Relaxed structures from a DFT study of an ordered monolayer of the phosphonic acid C10H6F17O3P (R-PO(OH)2 → RPO3* + H2, R = 1H,1H,2H,2H-perfluorodecyl) on bare TiN(100)

They can include metastable forms, forms that only their symmetry keeps from distorting, and reference structures, such as a clean host or a free molecule. Many lattices were held, and may come from another functional. Learned potentials proposed many of the starting structures, and made any amorphous part.

A slab (20 C, 34 F, 8 H, 24 N, 6 O, 2 P and 24 Ti atoms), relaxed in rev-vdW-DF2 with the first 24 atoms held:
118
Lattice="4.9708 -3.3138 0 4.9708 7.4561 0 0 0 42" pbc="T T F"
N 2.485 -1.657 1
Ti 4.556 -1.243 1
N 0 0 1
Ti 2.071 0.414 1
N 4.142 0.828 1
Ti 6.213 1.243 1
N 1.657 2.485 1
Ti 3.728 2.9 1
N 5.799 3.314 1
Ti 7.87 3.728 1
N 3.314 4.971 1
Ti 5.385 5.385 1
Ti 2.485 -1.657 3.112
N 4.556 -1.243 3.112
Ti 0 0 3.112
N 2.071 0.414 3.112
Ti 4.142 0.828 3.112
N 6.213 1.243 3.112
Ti 1.657 2.485 3.112
N 3.728 2.9 3.112
Ti 5.799 3.314 3.112
N 7.87 3.728 3.112
Ti 3.314 4.971 3.112
N 5.385 5.385 3.112
Ti 4.566 -1.236 5.24
Ti 2.08 0.419 5.208
Ti 6.215 1.232 5.207
Ti 3.722 2.888 5.24
Ti 7.857 3.734 5.222
Ti 5.374 5.397 5.221
N 2.486 -1.651 5.28
N 4.151 0.825 5.276
N 8.28 1.655 5.28
N 1.663 2.479 5.275
N 5.79 3.322 5.252
N 9.931 4.147 5.255
N 2.093 0.422 7.181
N 6.217 1.221 7.176
N 4.581 -1.237 7.334
N 3.726 2.877 7.333
N 7.851 3.758 7.328
N 5.349 5.392 7.326
Ti 5.788 3.426 7.366
Ti 9.836 4.109 7.376
Ti 2.499 -1.582 7.462
Ti 4.295 0.817 7.531
Ti 8.214 1.615 7.465
Ti 1.729 2.345 7.557
O 0.076 -0.022 9.346
O 5.839 3.26 9.33
O 2.445 -0.947 9.362
O 5 0.878 9.435
O 7.594 1.418 9.369
O 1.952 1.661 9.452
P 1.518 0.21 9.862
P 6.165 1.84 9.851
C 6.267 1.929 11.637
C 1.519 0.051 11.65
H 4.697 -2.013 11.83
H 7.156 2.554 11.836
H 4.669 3.425 11.759
H 6.111 6.486 11.836
H 2.563 0.07 11.998
H 6.486 0.924 12.028
H 4.199 1.801 12.332
C 5.022 2.533 12.301
C 5.633 -2.218 12.376
H 6.182 -1.268 12.476
C 5.388 2.937 13.72
F 9.275 3.738 13.658
F 6.232 4.035 13.686
C 5.265 -2.725 13.761
F 3.764 -0.918 14.011
F 3.443 4.237 13.991
F 6.067 1.908 14.328
F 1.389 0.028 14.376
C 4.182 3.281 14.633
C 4.716 -1.62 14.705
F 3.422 2.144 14.727
F 5.743 -0.764 14.993
F 7.812 4.859 15.801
F 4.971 5.095 15.928
C 4.099 -2.133 16.05
C 4.55 3.808 16.073
F 4.865 -3.152 16.523
F 3.635 0.131 16.601
F 7.316 1.18 16.591
F 5.574 3.064 16.577
C 3.378 3.779 17.117
C 4.023 -1.043 17.17
F 2.984 2.488 17.297
F 5.265 -0.888 17.716
F 1.76 -1.11 17.892
C 3.019 -1.404 18.319
F 4.106 5.66 18.399
C 3.738 4.357 18.536
F 8.07 4.716 18.574
F 4.79 3.65 19.04
F 6.45 1.612 19.06
F 3.578 0.663 19.378
C 7.537 0.976 19.582
C 3.278 -0.637 19.662
F 2.246 2.982 19.81
F 1.098 0.185 20.157
F 4.34 -1.199 20.308
C 2.045 -0.672 20.624
F 6.501 5.518 20.649
F 8.109 2.959 20.812
C 7.856 1.628 20.973
F 3.984 4.343 21.517
F 5.582 2.109 21.585
C 6.705 1.509 22.027
C 2.356 -0.271 22.102
F 3.038 0.897 22.147
F 6.43 0.219 22.322
F 3.079 -1.227 22.725
F 1.187 -0.117 22.766
F 7.107 2.129 23.164

A slab (20 C, 34 F, 8 H, 24 N, 6 O, 2 P and 24 Ti atoms), relaxed in rev-vdW-DF2 with the first 24 atoms held:
118
Lattice="7.4561 5.7992 0 -4.9708 3.3138 0 0 0 42" pbc="T T F"
N 0 0 1
N -2.485 1.657 1
Ti -0.414 2.071 1
N 1.657 2.485 1
Ti 3.728 2.9 1
Ti -2.9 3.728 1
N -0.828 4.142 1
Ti 1.243 4.557 1
N 3.314 4.971 1
Ti 5.385 5.385 1
N 0.829 6.628 1
Ti 2.9 7.042 1
Ti 0 0 3.112
Ti -2.485 1.657 3.112
N -0.414 2.071 3.112
Ti 1.657 2.485 3.112
N 3.728 2.9 3.112
N -2.9 3.728 3.112
Ti -0.828 4.142 3.112
N 1.243 4.557 3.112
Ti 3.314 4.971 3.112
N 5.385 5.385 3.112
Ti 0.829 6.628 3.112
N 2.9 7.042 3.112
Ti -0.414 2.088 5.232
Ti -2.889 3.735 5.209
Ti 1.23 4.553 5.201
N 3.325 4.966 5.246
Ti 5.406 5.375 5.209
Ti -1.247 6.196 5.232
Ti 2.902 7.042 5.229
N 1.651 2.49 5.272
N -4.962 3.315 5.283
N -0.833 4.145 5.264
N 0.833 6.625 5.278
N 4.976 7.448 5.255
N -2.884 3.747 7.191
N 1.229 4.556 7.165
N -0.426 2.107 7.319
Ti 3.402 4.977 7.35
N -1.264 6.19 7.32
N 2.9 7.038 7.305
N 5.432 5.354 7.361
Ti 5.006 7.388 7.377
Ti 1.563 2.606 7.486
Ti -4.934 3.297 7.454
Ti 0.853 6.572 7.454
Ti -0.996 4.18 7.633
O -4.333 3.539 9.346
O 3.226 4.954 9.29
O -2.545 1.734 9.357
O 1.335 3.265 9.39
O 0.855 5.867 9.382
O -1.738 4.111 9.503
P 1.796 4.698 9.826
P -2.918 3.14 9.882
H 3.495 3.136 11.488
C 1.924 4.681 11.612
C -3.151 3.109 11.668
H 3.397 8.296 11.812
H 4.089 4.764 11.88
H -3.4 4.136 11.982
H 1.07 4.109 12.004
H 1.837 5.713 11.983
H -1.629 1.59 12.073
C 3.264 4.057 12.051
C -1.984 2.55 12.485
H -1.138 3.253 12.484
C 3.162 3.713 13.52
F 2.248 2.686 13.674
F -0.246 5.273 13.799
F 0.55 7.338 13.765
C -2.423 2.31 13.925
F 4.063 7.124 13.959
F 2.677 4.793 14.223
C -0.486 6.56 14.209
F -2.991 3.444 14.46
F 6.546 6.389 14.509
F -0.185 2.678 14.591
C -1.253 1.869 14.859
C -0.536 6.619 15.776
F 4.405 4.619 16.14
F 1.814 6.566 16.126
F 3.275 2.706 16.173
F 0.727 4.632 16.197
C -1.528 1.944 16.406
C 0.667 5.95 16.532
F 4.743 7.129 16.677
F -1.637 3.258 16.757
F 0.798 1.862 16.922
F 7.121 5.758 16.984
C -0.389 1.289 17.275
C 0.555 6.039 18.1
F 1.876 4.083 18.509
F -0.589 5.402 18.481
F 2.909 6.042 18.518
F 0.467 7.347 18.475
C -0.572 1.437 18.831
C 1.763 5.394 18.872
F -0.647 2.759 19.154
F 5.71 6.638 19.181
F 1.761 1.433 19.352
F 3.202 8.594 19.353
C 0.597 0.801 19.676
C 1.633 5.453 20.434
F 0.495 4.811 20.822
F 1.555 6.754 20.836
F 2.955 3.492 20.912
F 3.986 5.426 20.944
C 0.413 0.9 21.23
C 2.824 4.801 21.214
F 0.342 2.212 21.597
F 6.712 6.08 21.599
F -2.207 4.122 21.784
F -3.326 2.236 21.856
C -3.402 3.566 22.07
F 2.57 4.914 22.541
F -3.672 3.775 23.381

A slab (20 C, 34 F, 8 H, 24 N, 6 O, 2 P and 24 Ti atoms), relaxed in rev-vdW-DF2 with the first 24 atoms held:
118
Lattice="4.9708 -3.3138 0 4.9708 7.4561 0 0 0 42" pbc="T T F"
N 2.485 -1.657 1
Ti 4.556 -1.243 1
N 0 0 1
Ti 2.071 0.414 1
N 4.142 0.828 1
Ti 6.213 1.243 1
N 1.657 2.485 1
Ti 3.728 2.9 1
N 5.799 3.314 1
Ti 7.87 3.728 1
N 3.314 4.971 1
Ti 5.385 5.385 1
Ti 2.485 -1.657 3.112
N 4.556 -1.243 3.112
Ti 0 0 3.112
N 2.071 0.414 3.112
Ti 4.142 0.828 3.112
N 6.213 1.243 3.112
Ti 1.657 2.485 3.112
N 3.728 2.9 3.112
Ti 5.799 3.314 3.112
N 7.87 3.728 3.112
Ti 3.314 4.971 3.112
N 5.385 5.385 3.112
Ti 4.565 -1.236 5.24
Ti 2.079 0.418 5.208
Ti 6.215 1.233 5.207
Ti 3.722 2.89 5.24
Ti 7.857 3.734 5.222
Ti 5.373 5.397 5.222
N 2.485 -1.652 5.28
N 4.151 0.826 5.276
N 8.279 1.656 5.28
N 1.662 2.479 5.276
N 5.789 3.323 5.25
N 9.93 4.147 5.254
N 2.09 0.419 7.179
N 6.218 1.224 7.177
N 4.578 -1.236 7.331
N 3.725 2.879 7.331
N 7.849 3.758 7.328
N 5.348 5.393 7.325
Ti 5.786 3.426 7.365
Ti 9.836 4.111 7.377
Ti 2.496 -1.582 7.466
Ti 4.29 0.815 7.525
Ti 8.211 1.618 7.471
Ti 1.727 2.348 7.546
O 0.076 -0.018 9.343
O 5.826 3.261 9.325
O 2.444 -0.946 9.364
O 4.997 0.873 9.431
O 7.59 1.428 9.379
O 1.953 1.662 9.444
P 1.518 0.213 9.859
P 6.156 1.842 9.85
H 5.164 -1.46 11.612
C 1.503 0.083 11.649
C 6.216 1.939 11.637
H 4.464 3.26 11.679
H 7.04 2.64 11.86
H 6.066 6.537 11.855
H 2.546 0.06 12
H 6.506 0.954 12.033
C 5.668 -2.116 12.342
H 4.159 1.609 12.277
C 4.897 2.426 12.255
F 8.297 4.95 12.686
H 1.382 1.834 12.921
C 4.57 -2.628 13.285
F 5.787 4.141 13.635
F 4.723 6.813 13.602
C 5.162 2.909 13.672
F 3.045 3.905 13.903
F 4.583 -0.494 14.303
F 6.009 2.04 14.315
C 4.546 -1.831 14.622
F 3.29 1.827 14.626
C 3.897 3.055 14.555
F 2.273 -1.329 15.096
F 5.699 -2.14 15.291
C 3.321 -2.058 15.576
F 7.951 4.078 15.572
F 4.419 4.923 15.924
C 4.133 3.593 16.013
F 6.748 0.511 16.397
F 5.202 2.945 16.557
C 2.92 3.375 16.99
C 3.627 -1.642 17.065
F 4.223 -0.41 17.058
F 2.814 2.033 17.217
F 1.523 -0.651 17.505
F 4.491 -2.556 17.581
C 2.383 -1.576 18.004
F 6.75 4.654 17.999
F 8.166 2.122 18.174
C 3.064 4.094 18.376
F 5.823 1.425 19.015
F 4.196 3.621 18.979
F 6.354 -0.706 19.285
C 6.826 0.571 19.366
C 2.693 -1.186 19.499
F 3.048 0.134 19.531
F 5.32 6.57 19.887
F 3.728 -1.931 19.978
C 6.443 6.046 20.456
F 6.273 4.704 20.638
C 7.226 0.839 20.859
F 8 1.963 20.933
F 2.967 3.087 21.315
F 5.424 2.225 21.625
F 5.125 0.046 21.7
F 1.667 0.568 21.82
C 6.029 1.042 21.838
C 1.607 -0.779 21.879
F 2.709 -1.245 22.509
F 5.488 6.331 22.605
F 6.5 1.024 23.109

A slab (20 C, 34 F, 8 H, 28 N, 6 O, 2 P and 28 Ti atoms), relaxed in rev-vdW-DF2 with the first 28 atoms held:
126
Lattice="-5.7992 7.4561 0 -5.7992 -3.3138 0 0 0 42" pbc="T T F"
Ti -6.214 -1.243 1
N -4.142 -0.829 1
Ti -2.071 -0.414 1
N 0 0 1
N -6.628 0.828 1
Ti -4.557 1.243 1
N -2.485 1.657 1
N -9.113 2.485 1
Ti -7.042 2.9 1
N -4.971 3.314 1
Ti -2.9 3.728 1
Ti -9.527 4.556 1
N -7.456 4.971 1
Ti -5.385 5.385 1
N -6.214 -1.243 3.112
Ti -4.142 -0.829 3.112
N -2.071 -0.414 3.112
Ti 0 0 3.112
Ti -6.628 0.828 3.112
N -4.557 1.243 3.112
Ti -2.485 1.657 3.112
Ti -9.113 2.485 3.112
N -7.042 2.9 3.112
Ti -4.971 3.314 3.112
N -2.9 3.728 3.112
N -9.527 4.557 3.112
Ti -7.456 4.971 3.112
N -5.385 5.385 3.112
Ti -6.217 -1.225 5.247
Ti -2.091 -0.387 5.213
N -0.02 0.002 5.246
Ti -4.558 1.244 5.219
Ti -7.044 2.865 5.23
Ti -9.558 4.558 5.185
N -7.454 4.971 5.232
Ti -5.353 5.386 5.209
N -4.148 -0.83 5.279
Ti -8.683 0.409 5.253
N -6.625 0.824 5.292
N -2.486 1.663 5.29
N -9.102 2.484 5.279
N -4.966 3.323 5.26
N -4.554 1.235 7.18
N -9.541 4.554 7.163
Ti -7.448 4.97 7.205
N -6.234 -1.247 7.349
N -2.087 -0.431 7.335
N -7.031 2.911 7.334
N -5.387 5.389 7.324
Ti -0.074 -0.023 7.366
N -8.664 0.446 7.366
Ti -4.993 3.409 7.388
Ti -4.097 -0.928 7.51
Ti -6.556 0.818 7.499
Ti -2.545 1.633 7.491
Ti -9.079 2.538 7.469
O -11.501 4.117 9.345
O -3.826 -1.624 9.395
O -5.824 0.866 9.421
O -3.207 1.419 9.373
O -9.112 3.238 9.38
O -4.956 3.244 9.366
P -10.062 4.393 9.843
P -4.65 1.804 9.858
H -2.599 2.78 11.51
C -10.055 4.404 11.636
C -4.542 1.763 11.652
H -8.17 5.513 11.732
H -4.284 0.722 11.909
H -4.947 -2.252 11.95
H -10.472 3.445 11.983
H -8.005 3.757 12.008
H -5.532 1.974 12.083
C -3.474 2.741 12.181
C -8.645 4.632 12.197
H -3.885 3.758 12.265
F -2.334 1.065 13.395
C -2.987 2.275 13.538
F -6.596 -0.107 13.616
C -8.73 4.881 13.688
F -3.667 -1.429 13.919
F -6.754 6.177 13.871
F -6.555 3.979 14.041
F -8.297 1.206 14.172
C -7.805 -0.07 14.268
F -9.391 3.843 14.315
F -4.057 2.066 14.387
C -7.345 5.053 14.383
C -7.588 -0.403 15.788
F -1.697 1.557 15.931
F -5.215 -0.447 16.026
F -6.216 1.538 15.995
C -7.407 5.123 15.952
F -5.767 6.847 16.197
F -2.611 -1.486 16.33
F -5.096 4.734 16.337
C -6.316 0.249 16.429
F -7.699 3.866 16.391
F -2.879 3.356 16.48
C -6.096 5.608 16.656
C -6.363 0.254 18.001
F -4.261 1.39 18.017
F -9.793 3.304 18.248
C -6.213 5.704 18.224
F -6.9 -0.927 18.426
F -7.165 1.281 18.411
F -1.131 -0.629 18.53
F -4.283 -0.76 18.584
C -4.96 0.422 18.68
F -6.873 4.617 18.714
C -4.821 5.787 18.946
F -4.273 4.536 18.969
C -5.044 0.824 20.193
F -5.379 2.143 20.284
F -2.691 1.251 20.38
F -10.902 4.356 20.387
C -4.917 6.319 20.417
F -8.328 3.121 20.646
F -6.01 0.077 20.808
C -3.717 0.624 20.996
F -5.984 5.739 21.046
F -3.416 -0.684 21.137
C -9.448 2.723 21.289
F -9.345 1.41 21.587
F -3.875 1.16 22.229
F -9.554 3.417 22.447

A slab (20 C, 34 F, 8 H, 28 N, 6 O, 2 P and 28 Ti atoms), relaxed in rev-vdW-DF2 with the first 28 atoms held:
126
Lattice="-5.7992 7.4561 0 -5.7992 -3.3138 0 0 0 42" pbc="T T F"
Ti -6.214 -1.243 1
N -4.142 -0.829 1
Ti -2.071 -0.414 1
N 0 0 1
N -6.628 0.828 1
Ti -4.557 1.243 1
N -2.485 1.657 1
N -9.113 2.485 1
Ti -7.042 2.9 1
N -4.971 3.314 1
Ti -2.9 3.728 1
Ti -9.527 4.556 1
N -7.456 4.971 1
Ti -5.385 5.385 1
N -6.214 -1.243 3.112
Ti -4.142 -0.829 3.112
N -2.071 -0.414 3.112
Ti 0 0 3.112
Ti -6.628 0.828 3.112
N -4.557 1.243 3.112
Ti -2.485 1.657 3.112
Ti -9.113 2.485 3.112
N -7.042 2.9 3.112
Ti -4.971 3.314 3.112
N -2.9 3.728 3.112
N -9.527 4.557 3.112
Ti -7.456 4.971 3.112
N -5.385 5.385 3.112
Ti -6.197 -1.245 5.235
Ti -2.08 -0.385 5.193
Ti -4.556 1.242 5.232
Ti -7.035 2.87 5.192
Ti -2.916 3.729 5.234
Ti -9.554 4.554 5.228
N -7.456 4.971 5.231
Ti -5.358 5.389 5.227
N -4.143 -0.831 5.284
N -0.003 -0.002 5.282
N -6.625 0.813 5.26
N -2.488 1.672 5.262
N -9.111 2.487 5.281
N -4.97 3.316 5.283
N -2.078 -0.41 7.166
N -7.04 2.894 7.162
Ti -7.457 4.97 7.201
N -6.18 -1.247 7.348
N -4.556 1.243 7.329
N -2.934 3.732 7.348
N -9.539 4.557 7.342
N -5.374 5.386 7.338
Ti -6.574 0.77 7.391
Ti -2.541 1.715 7.396
Ti -4.067 -0.864 7.509
Ti -0.035 -0.016 7.46
Ti -9.08 2.501 7.459
Ti -5.044 3.35 7.501
O -3.311 -0.864 9.41
O -0.703 -0.309 9.351
O -6.645 0.969 9.361
O -2.461 1.519 9.37
O -8.416 2.792 9.354
O -5.809 3.355 9.387
P -2.137 0.079 9.848
P -6.979 2.408 9.835
H -5.879 -2.307 11.508
C -2.02 -0.023 11.64
C -7.058 2.501 11.626
H -4.976 3.1 11.838
H -7.612 6.368 11.845
H -7.531 3.471 11.853
H -7.75 1.714 11.971
H -2.998 0.204 12.089
C -0.907 0.871 12.224
H -5.275 1.38 12.208
C -5.689 2.396 12.3
H -7.103 -1.45 12.482
F -5.45 6.524 13.105
C -0.328 0.218 13.465
F -3.958 -2.112 13.577
C -5.819 2.739 13.77
F -6.413 3.976 13.914
F -3.753 3.865 14.037
F -3.744 1.656 14.208
C -5.135 -2.208 14.282
F -1.34 -0.161 14.328
F -5.667 -0.948 14.39
F -6.634 1.823 14.408
C -4.454 2.792 14.521
C -4.828 -2.736 15.727
F -10.444 3.369 15.672
F -8.247 4.746 15.923
F -3.514 -0.769 16.102
C -4.573 2.871 16.083
F -8.673 1.196 16.426
F -5.523 3.794 16.413
C -9.364 5.359 16.409
F -5.91 -2.466 16.513
F -4.976 1.641 16.512
F -2.286 2.365 16.481
C -3.255 3.265 16.829
C -9.386 5.212 17.974
F -7.317 6.417 18.034
F -9.845 3.966 18.291
C -3.379 3.294 18.397
F -4.442 -1.309 18.485
F -6.939 0.85 18.453
F -7.272 4.244 18.503
F -4.089 4.408 18.745
C -7.983 5.399 18.653
F -4.049 2.194 18.841
F -7.264 -1.246 19.112
C -7.786 0.017 19.124
C -8.068 5.729 20.182
F -2.68 -0.436 20.34
F -5.748 6.308 20.37
C -7.873 0.507 20.608
F -8.046 1.859 20.617
F -5.486 0.617 20.846
F -8.979 4.896 20.771
F -6.326 4.289 21.027
C -6.719 5.578 20.96
F -3.144 3.232 21.223
C -6.606 0.188 21.468
F -6.499 -1.136 21.709
F -6.899 6.035 22.223
F -6.715 0.831 22.656

A slab (20 C, 34 F, 8 H, 28 N, 6 O, 2 P and 28 Ti atoms), relaxed in rev-vdW-DF2 with the first 28 atoms held:
126
Lattice="-5.7992 7.4561 0 -5.7992 -3.3138 0 0 0 42" pbc="T T F"
Ti -6.214 -1.243 1
N -4.142 -0.829 1
Ti -2.071 -0.414 1
N 0 0 1
N -6.628 0.828 1
Ti -4.557 1.243 1
N -2.485 1.657 1
N -9.113 2.485 1
Ti -7.042 2.9 1
N -4.971 3.314 1
Ti -2.9 3.728 1
Ti -9.527 4.556 1
N -7.456 4.971 1
Ti -5.385 5.385 1
N -6.214 -1.243 3.112
Ti -4.142 -0.829 3.112
N -2.071 -0.414 3.112
Ti 0 0 3.112
Ti -6.628 0.828 3.112
N -4.557 1.243 3.112
Ti -2.485 1.657 3.112
Ti -9.113 2.485 3.112
N -7.042 2.9 3.112
Ti -4.971 3.314 3.112
N -2.9 3.728 3.112
N -9.527 4.557 3.112
Ti -7.456 4.971 3.112
N -5.385 5.385 3.112
Ti -6.215 -1.225 5.245
Ti -2.093 -0.387 5.212
N -0.02 0.002 5.241
Ti -4.556 1.245 5.219
Ti -7.045 2.866 5.233
Ti -9.556 4.557 5.185
N -7.454 4.97 5.233
Ti -5.353 5.385 5.211
N -4.147 -0.831 5.28
Ti -8.685 0.41 5.253
N -6.625 0.825 5.292
N -2.486 1.664 5.289
N -9.103 2.484 5.281
N -4.967 3.323 5.263
N -4.548 1.237 7.178
N -9.539 4.555 7.169
Ti -7.448 4.97 7.207
N -6.232 -1.247 7.341
N -2.09 -0.432 7.334
N -7.034 2.911 7.339
N -5.388 5.386 7.325
Ti -0.073 -0.02 7.354
N -8.665 0.445 7.369
Ti -4.994 3.407 7.396
Ti -4.092 -0.932 7.525
Ti -6.558 0.812 7.493
Ti -2.547 1.634 7.492
Ti -9.081 2.538 7.477
O -11.514 4.136 9.313
O -3.817 -1.639 9.422
O -5.811 0.841 9.395
O -3.197 1.415 9.382
O -9.144 3.221 9.397
O -4.965 3.224 9.379
P -4.645 1.783 9.859
P -10.082 4.386 9.857
H -0.735 -0.247 11.66
C -4.573 1.675 11.653
C -10.202 4.354 11.657
H -6.614 0.948 11.826
H -5.499 5.77 11.797
H -4.04 0.733 11.864
H -4.521 -2.06 11.995
H -3.937 2.499 12.016
H -9.257 3.971 12.073
C -5.606 6.821 12.109
C -5.951 1.674 12.321
H -6.432 2.664 12.261
F -7.269 5.047 13.583
C -5.732 6.87 13.618
F -8.055 0.471 13.739
F -2.286 -0.367 13.809
C -5.826 1.29 13.783
F -5.226 0.049 13.903
F -5.678 -2.591 14.047
F -10.478 2.88 14.204
C -7.056 6.266 14.182
C -7.195 1.211 14.518
F -5.027 2.194 14.451
F -7.688 2.485 14.606
C -7.042 6.059 15.747
F -7.152 -0.789 15.823
F -9.133 4.961 15.914
C -7.173 0.571 15.951
F -3.719 4.308 16.012
F -6.404 4.878 15.995
F -3.317 -0.288 16.201
F -6.323 7.075 16.304
C -2.643 -1.447 16.452
F -6.046 0.968 16.605
C -8.417 0.982 16.814
F -8.198 2.24 17.302
F -3.519 2.216 17.542
C -2.918 3.343 18.02
C -8.359 5.854 18.021
F -4.69 -2.677 18.203
F -7.668 4.719 18.331
F -1.885 -0.522 18.513
F -4.745 4.839 18.48
F -4.599 -0.488 18.573
F -7.544 -0.322 18.623
C -3.947 -1.674 18.753
C -3.855 4.009 19.1
F -5.668 2.463 19.17
F -8.878 1.435 19.946
C -4.672 2.977 19.943
C -3.854 -1.942 20.297
F -3.838 1.967 20.34
F -6.188 -2.502 20.508
F -9.24 4.23 20.505
F -2.953 -1.09 20.868
F -6.017 4.706 20.937
C -5.208 -1.76 21.065
F -5.593 -0.466 21.086
C -5.34 3.571 21.227
F -6.21 2.663 21.725
F -4.416 3.844 22.174
F -5.031 -2.171 22.344

A slab (10 C, 17 F, 4 H, 16 N, 3 O, 1 P and 16 Ti atoms), relaxed in rev-vdW-DF2 with the first 16 atoms held:
67
Lattice="4.9708 -3.3138 0 3.3138 4.9708 0 0 0 42" pbc="T T F"
N 2.485 -1.657 1
Ti 4.556 -1.243 1
N 0 0 1
Ti 2.071 0.414 1
N 4.142 0.828 1
Ti 6.213 1.243 1
N 1.657 2.485 1
Ti 3.728 2.9 1
Ti 2.485 -1.657 3.112
N 4.556 -1.243 3.112
Ti 0 0 3.112
N 2.071 0.414 3.112
Ti 4.142 0.828 3.112
N 6.213 1.243 3.112
Ti 1.657 2.485 3.112
N 3.728 2.9 3.112
N 6.627 -0.824 5.242
Ti 2.074 0.395 5.205
Ti 6.212 1.254 5.242
Ti 4.543 -1.245 5.252
N 4.144 0.83 5.284
N 8.282 1.657 5.285
Ti 3.741 2.904 5.251
N 5.801 3.306 5.251
Ti 6.617 -0.776 7.237
N 2.067 0.407 7.179
N 4.57 -1.234 7.348
N 3.714 2.906 7.346
N 6.215 1.228 7.392
Ti 5.816 3.223 7.394
Ti 0.085 0.029 7.505
Ti 4.057 0.823 7.492
O 2.473 -1.555 9.376
O 0.744 0.304 9.426
O 3.345 0.827 9.38
P 2.185 -0.117 9.868
H 4.441 -0.033 11.398
C 2.268 -0.039 11.664
H 1.964 0.985 11.935
H 1.53 -0.734 12.094
C 3.698 -0.338 12.153
H 3.831 -1.413 12.347
F 6.33 0.567 12.966
F 3.875 1.797 13.185
C 4.004 0.434 13.418
C 5.452 0.184 13.954
F 5.59 -1.167 14.147
F 3.106 0.112 14.41
F 3.212 4.375 14.852
F 5.711 2.273 15.061
C 5.836 0.928 15.28
C 7.294 0.651 15.806
F 2.466 2.622 15.998
F 4.953 0.549 16.247
F 1.703 -0.098 16.755
F 4.175 -2.243 16.976
C 7.639 1.382 17.159
C 0.812 -0.536 17.689
F 4.294 3.09 17.869
F 6.759 0.963 18.115
F 3.528 0.364 18.699
F 5.973 -1.793 18.901
C 1.15 0.171 19.046
C 2.603 -0.077 19.575
F 2.816 -1.389 19.82
F 3.608 4.701 20.014
F 2.75 0.606 20.736

A slab (10 C, 17 F, 4 H, 16 N, 3 O, 1 P and 16 Ti atoms), relaxed in rev-vdW-DF2 with the first 16 atoms held:
67
Lattice="5.7992 3.3138 0 -4.9708 3.3138 0 0 0 42" pbc="T T F"
N 0 0 1
N -2.485 1.657 1
Ti -0.414 2.071 1
N 1.657 2.485 1
Ti 3.728 2.9 1
Ti -2.9 3.728 1
N -0.828 4.142 1
Ti 1.243 4.556 1
Ti 0 0 3.112
Ti -2.485 1.657 3.112
N -0.414 2.071 3.112
Ti 1.657 2.485 3.112
N 3.728 2.9 3.112
N -2.9 3.728 3.112
Ti -0.828 4.142 3.112
N 1.243 4.557 3.112
N -2.48 1.658 5.244
Ti -0.39 2.068 5.241
Ti 3.731 2.884 5.236
Ti -2.91 3.751 5.227
Ti 1.221 4.553 5.201
N 0.001 0.003 5.279
N 1.659 2.49 5.284
N -0.84 4.134 5.254
Ti -2.447 1.638 7.229
N 1.233 4.56 7.169
N 3.736 2.916 7.332
N -0.411 2.044 7.369
N -2.903 3.742 7.353
Ti -0.902 4.157 7.391
Ti 1.634 2.547 7.477
Ti 0.873 6.584 7.49
O 1.687 3.315 9.403
O -0.709 4.163 9.362
O 1.122 5.914 9.379
P 0.732 4.466 9.852
H 4.527 3.049 11.403
C 0.767 4.538 11.647
H 1.817 4.739 11.916
H 0.51 3.546 12.048
C -0.171 5.64 12.188
H -1.103 5.202 12.578
F -4.165 3.747 12.806
F -1.634 1.732 12.988
C 0.514 6.41 13.297
C -1.231 0.853 13.969
F 0.954 5.543 14.278
F 3.46 3.518 14.442
F 0.473 2.386 14.608
F -1.915 3.645 14.908
C -0.581 1.686 15.131
C -1.542 2.713 15.838
F -0.111 0.817 16.073
F -2.652 2.055 16.278
F 0.239 4.081 16.66
F 2.718 2.105 16.822
C -0.899 3.453 17.071
C -1.836 4.516 17.757
F -0.577 2.516 18.013
F -2.926 3.867 18.265
F -0.12 6.047 18.426
F 2.359 3.924 18.814
C -1.159 5.318 18.923
C 2.866 3.008 19.667
F -0.683 4.446 19.86
F 1.85 2.365 20.28
F 3.596 3.655 20.608

A slab (10 C, 17 F, 4 H, 16 N, 3 O, 1 P and 16 Ti atoms), relaxed in rev-vdW-DF2 with the first 16 atoms held:
67
Lattice="4.9708 -3.3138 0 3.3138 4.9708 0 0 0 42" pbc="T T F"
N 2.485 -1.657 1
Ti 4.556 -1.243 1
N 0 0 1
Ti 2.071 0.414 1
N 4.142 0.828 1
Ti 6.213 1.243 1
N 1.657 2.485 1
Ti 3.728 2.9 1
Ti 2.485 -1.657 3.112
N 4.556 -1.243 3.112
Ti 0 0 3.112
N 2.071 0.414 3.112
Ti 4.142 0.828 3.112
N 6.213 1.243 3.112
Ti 1.657 2.485 3.112
N 3.728 2.9 3.112
Ti 4.561 -1.256 5.249
Ti 2.052 0.412 5.205
N 4.147 0.829 5.241
Ti 6.225 1.244 5.243
N 2.487 -1.658 5.286
N 6.628 -0.825 5.283
N 8.277 1.655 5.25
Ti 3.726 2.914 5.25
N 2.065 0.417 7.179
Ti 4.196 0.841 7.237
N 4.562 -1.229 7.346
N 3.738 2.886 7.347
N 6.199 1.24 7.392
Ti 8.195 1.636 7.393
Ti 2.485 -1.568 7.494
Ti 1.682 2.401 7.502
O 2.507 -0.837 9.395
O 0.107 0.001 9.374
O 1.932 1.757 9.409
P 1.541 0.306 9.861
C 1.634 0.288 11.66
F 6.633 2.059 11.732
H 5.22 -1.325 11.856
H 2.625 0.706 11.904
H 1.645 -0.764 11.973
C 5.527 -2.227 12.411
C 7.574 1.948 12.728
F 2.869 3.91 12.88
H 0.985 1.429 13.364
F 4.697 1.716 13.549
F 3.31 -1.209 13.924
C 6.922 2.427 14.066
C 5.633 1.672 14.544
F 5.963 0.365 14.779
F 4.547 -2.666 15.054
F 2.798 1.412 15.411
F 4.589 3.54 15.597
C 4.989 2.26 15.855
C 3.748 1.455 16.394
F 4.144 0.182 16.684
F 5.938 2.283 16.836
F 0.898 1.204 17.296
F 2.657 3.333 17.398
C 3.092 2.07 17.685
C 1.873 1.258 18.245
F 2.27 -0.013 18.549
F 4.035 2.142 18.67
F 5.766 -0.196 19.339
C 6.192 -1.461 19.538
F 5.126 -2.229 19.862
F 2.092 1.84 20.572
